Relaxed structures from a DFT study of a free-standing (111) film of 6 cation layers cut from polar orthorhombic (Pca21) ZrO2; polar axis c, bare

They can include metastable forms, forms that only their symmetry keeps from distorting, and reference structures, such as a clean host or a free molecule. Many lattices were held, and may come from another functional. Learned potentials proposed many of the starting structures, and made any amorphous part.

A film (48 O and 24 Zr atoms), relaxed in r2SCAN+rVV10:
72
Lattice="7.1749 0 0 3.5716 6.3778 0 0 0 31" pbc="T T F"
O 1.023 0.009 7.005
O 8.697 5.797 7.119
O 3.522 2.439 7.209
O 6.923 2.56 7.629
Zr 3.45 5.001 7.922
Zr 5.125 1.396 8.002
Zr 1.758 1.621 7.97
Zr 7.244 4.613 8.215
O 3.341 0.265 8.728
O 9.026 3.732 8.76
O 5.187 4.387 8.778
O 6.513 0.124 9.167
O 4.704 2.028 9.921
O 1.542 1.485 10.016
O 7.217 4.587 10.309
Zr 3.467 0.472 10.873
Zr 5.349 3.712 10.937
O 3.383 4.5 10.925
Zr 8.858 3.384 11.031
Zr 7.172 0.279 11.144
O 6.947 2.309 11.66
O 5.424 5.8 11.683
O 5.182 0.072 11.798
O 2.93 2.065 12.098
O 8.298 4.05 12.915
O 5.126 3.523 12.993
O 7.209 0.226 13.313
Zr 7.036 2.491 13.832
O 3.379 0.126 13.913
Zr 8.935 5.728 13.94
Zr 5.236 5.417 14.031
Zr 3.564 2.29 14.113
O 5.416 1.452 14.659
O 3.346 4.312 14.661
O 1.576 2.074 14.763
O 6.511 4.076 15.075
O 4.694 6.055 15.915
O 8.71 5.548 15.984
O 3.6 2.229 16.289
Zr 3.427 4.506 16.843
Zr 1.763 1.366 16.926
O 6.952 2.133 16.9
Zr 5.237 1.056 17.01
Zr 7.139 4.299 17.072
O 8.977 3.458 17.623
O 6.909 6.317 17.628
O 5.158 4.061 17.732
O 10.079 6.1 18.076
O 4.672 1.666 18.898
O 1.558 1.172 18.98
O 7.182 4.275 19.26
Zr 3.422 0.119 19.797
O 3.343 4.147 19.846
Zr 5.339 3.363 19.868
Zr 8.791 3.086 20.02
Zr 10.725 6.342 20.09
O 6.9 1.977 20.586
O 5.379 5.455 20.631
O 8.729 6.065 20.751
O 2.898 1.714 21.06
O 5.052 3.17 21.88
O 8.257 3.702 21.885
O 3.583 6.323 22.255
Zr 8.906 5.487 22.804
Zr 6.971 2.197 22.906
Zr 5.17 4.933 22.903
O 6.876 6.128 22.863
Zr 3.38 1.961 23.028
O 5.256 1.117 23.581
O 3.254 4.13 23.572
O 1.548 1.691 23.748
O 6.364 3.747 23.995

A film (48 O and 24 Zr atoms), relaxed in r2SCAN+rVV10:
72
Lattice="7.1749 0 0 3.5716 6.3778 0 0 0 31.1" pbc="T T F"
O 8.814 5.241 7.002
O 4.726 6.27 7.188
O 3.517 2.54 7.292
O 7.092 2.52 7.662
Zr 3.376 4.966 7.949
Zr 1.822 1.566 8.035
Zr 5.168 1.865 8.288
Zr 7.363 4.572 8.267
O 3.548 0.294 8.723
O 5.268 4.032 8.733
O 9.072 3.676 9.005
O 6.401 0.167 9.182
O 1.576 1.37 10.071
O 4.62 2.086 10.187
O 7.217 4.634 10.398
Zr 3.488 0.422 10.919
O 3.416 4.528 10.999
Zr 8.885 3.33 11.128
Zr 5.398 3.774 11.095
Zr 7.151 0.259 11.196
O 6.974 2.314 11.705
O 5.436 5.806 11.802
O 5.186 0.09 11.906
O 2.882 2.031 12.215
O 8.29 4.058 12.999
O 5.142 3.505 13.097
O 7.219 0.232 13.386
Zr 7.054 2.48 13.919
O 3.387 0.118 14.047
Zr 8.949 5.725 14.031
Zr 5.24 5.42 14.14
Zr 3.568 2.271 14.206
O 3.354 4.306 14.743
O 5.433 1.445 14.757
O 1.578 2.078 14.872
O 6.51 4.059 15.173
O 4.686 6.057 16.01
O 8.721 5.532 16.079
O 3.609 2.225 16.383
Zr 3.43 4.496 16.935
Zr 1.773 1.361 17.03
O 6.957 2.124 17.015
Zr 5.244 1.042 17.105
Zr 7.145 4.286 17.169
O 8.986 3.447 17.726
O 6.914 6.308 17.719
O 5.161 4.063 17.833
O 10.078 6.085 18.177
O 4.672 1.659 18.991
O 1.564 1.158 19.079
O 7.189 4.267 19.358
Zr 3.428 0.107 19.891
Zr 5.345 3.353 19.966
O 3.347 4.136 19.956
Zr 8.796 3.073 20.12
Zr 3.555 6.329 20.192
O 6.904 1.965 20.681
O 5.387 5.443 20.732
O 8.733 6.059 20.852
O 2.902 1.699 21.16
O 5.059 3.156 21.979
O 8.258 3.692 21.983
O 3.589 6.312 22.354
Zr 8.911 5.475 22.903
Zr 6.975 2.184 23.007
Zr 5.175 4.919 23.004
O 6.88 6.115 22.97
Zr 3.385 1.946 23.126
O 5.262 1.103 23.68
O 3.258 4.117 23.668
O 1.553 1.681 23.848
O 6.365 3.732 24.098

A film (48 O and 24 Zr atoms), relaxed in r2SCAN+rVV10:
72
Lattice="7.1749 0 0 3.5716 6.3778 0 0 0 31.1" pbc="T T F"
O 4.574 6.144 6.992
O 3.818 2.755 7.241
O 8.702 5.723 7.326
O 6.824 2.549 7.672
Zr 3.472 4.704 7.923
Zr 5.018 1.393 8.074
Zr 1.254 1.307 8.232
Zr 7.232 4.59 8.32
O 3.249 0.303 8.765
O 8.964 3.559 8.833
O 5.196 4.445 8.991
O 6.799 0.263 9.131
O 4.72 1.991 10.003
O 1.552 1.437 10.262
O 7.253 4.62 10.409
Zr 3.45 0.472 10.957
Zr 5.352 3.713 11.042
O 3.354 4.518 10.961
Zr 8.858 3.371 11.136
Zr 7.166 0.257 11.256
O 6.919 2.326 11.754
O 5.426 5.771 11.813
O 5.183 0.072 11.878
O 2.988 2.091 12.198
O 8.308 4.051 13.017
O 5.118 3.538 13.111
O 7.205 0.235 13.412
Zr 7.031 2.503 13.934
O 3.381 0.136 14.015
Zr 8.927 5.738 14.045
Zr 5.236 5.425 14.138
Zr 3.565 2.304 14.218
O 5.416 1.462 14.764
O 3.34 4.326 14.771
O 1.573 2.078 14.86
O 6.519 4.089 15.178
O 4.695 6.065 16.024
O 8.707 5.562 16.09
O 3.596 2.239 16.396
Zr 3.424 4.519 16.95
Zr 1.759 1.377 17.032
O 6.95 2.144 17.005
Zr 5.233 1.068 17.117
Zr 7.136 4.311 17.181
O 8.973 3.471 17.73
O 6.907 6.328 17.737
O 5.155 4.069 17.839
O 10.076 6.112 18.184
O 4.671 1.676 19.006
O 1.556 1.183 19.087
O 7.178 4.285 19.37
Zr 3.42 0.129 19.905
Zr 5.336 3.373 19.976
O 3.34 4.157 19.954
Zr 8.788 3.096 20.128
Zr 10.723 6.353 20.2
O 6.897 1.986 20.695
O 5.376 5.466 20.739
O 8.727 6.075 20.86
O 2.897 1.724 21.168
O 5.051 3.182 21.99
O 8.255 3.711 21.994
O 3.581 6.333 22.365
Zr 8.904 5.496 22.913
Zr 6.969 2.207 23.018
Zr 5.168 4.943 23.016
O 6.873 6.137 22.972
Zr 3.378 1.971 23.135
O 5.253 1.127 23.689
O 3.251 4.139 23.681
O 1.547 1.7 23.858
O 6.362 3.757 24.108
